Relaxed structures: In0.1875Ga0.8125As0.6875Sb0.3125/Al0.5625Ga0.4375As0.375Sb0.625 on InP(001)

Each layer is strained to the substrate's lattice, and an alloy is one quasirandom cell.

A superlattice of the two layers (Al15As25Ga29In4Sb23), relaxed in r2SCAN:
96
Lattice="8.3226 0 0 0 8.3226 0 0 0 35.6907" pbc="T T T"
Ga 4.056 0.005 0.828
Ga 4.118 4.156 0.849
In 0.095 0.014 0.862
Ga 0.026 4.159 0.933
As 6.2 4.145 2.257
As 2.11 4.155 2.311
As 2.18 0.008 2.394
Sb 6.139 0.015 2.38
Ga 2.129 2.099 3.735
Ga 6.2 6.116 3.737
Ga 2.121 6.226 3.705
Ga 6.188 2.207 3.806
As 0.001 6.153 5.01
As 0.02 2.175 5.059
As 4.158 6.223 5.135
As 4.133 2.096 5.226
Ga 0.065 4.186 6.465
Ga 4.073 4.206 6.526
In 8.294 8.306 6.529
Ga 4.17 8.27 6.59
As 2.057 4.279 7.884
Sb 6.239 4.173 7.998
As 2.147 8.199 8
As 6.163 8.292 8.093
In 2.112 2.126 9.343
Ga 2.029 6.185 9.442
Ga 6.187 2.004 9.479
Ga 6.298 6.295 9.559
As 0.036 6.15 10.92
Sb 8.265 2.168 11.007
Sb 4.192 2.106 11.144
Sb 4.128 6.227 11.052
In 0.116 8.209 12.509
Ga 8.309 4.27 12.561
Ga 4.047 8.303 12.622
Ga 4.19 4.199 12.706
As 2.058 4.197 13.995
As 6.28 4.22 14.071
As 2.144 8.313 14.128
Sb 6.185 8.3 14.089
Ga 2.077 2.13 15.407
Ga 2.1 6.216 15.45
Ga 6.262 2.181 15.495
Ga 6.24 6.175 15.574
As 0.043 2.093 16.847
As 4.136 2.12 16.822
As 0.048 6.246 16.869
As 4.129 6.216 16.881
Al 0.097 0.009 18.235
Al 4.076 0.016 18.2
Al 0.041 4.166 18.199
Ga 4.123 4.154 18.229
As 2.101 0.004 19.69
Sb 6.233 0.013 19.731
Sb 2.086 4.159 19.827
Sb 6.241 4.156 19.752
Al 2.103 1.926 21.232
Ga 2.104 6.38 21.231
Al 6.227 6.25 21.327
Al 6.23 2.079 21.351
Sb 0.043 6.289 22.836
Sb 0.046 2.033 22.853
Sb 4.124 2.043 22.922
Sb 4.125 6.28 22.908
Ga 0.116 4.165 24.349
Ga 4.039 4.164 24.455
Al 0.012 8.319 24.498
Ga 4.159 8.32 24.553
As 2.03 4.162 25.886
Sb 6.284 4.163 25.87
As 2.051 8.32 25.891
As 6.287 8.319 25.884
Ga 2.001 2.074 27.265
Ga 2.003 6.246 27.266
Al 6.363 1.961 27.35
Al 6.364 6.36 27.35
As 0.045 2.036 28.788
Sb 4.14 2.025 28.784
As 0.044 6.284 28.784
Sb 4.144 6.295 28.78
Al 0.003 4.163 30.094
Ga 4.171 4.163 30.246
Al 0.114 8.317 30.242
Al 4.015 8.317 30.452
Sb 2.06 4.157 31.735
Sb 6.28 0 31.813
Sb 6.272 4.16 31.765
As 2.008 8.303 31.86
Al 2.06 2.013 33.268
Ga 2.058 6.267 33.293
Al 6.237 2.096 33.393
Al 6.236 6.225 33.389
Sb 4.106 2.077 34.932
Sb 0.032 2.189 34.909
Sb 0.023 6.148 34.924
Sb 4.108 6.245 34.939
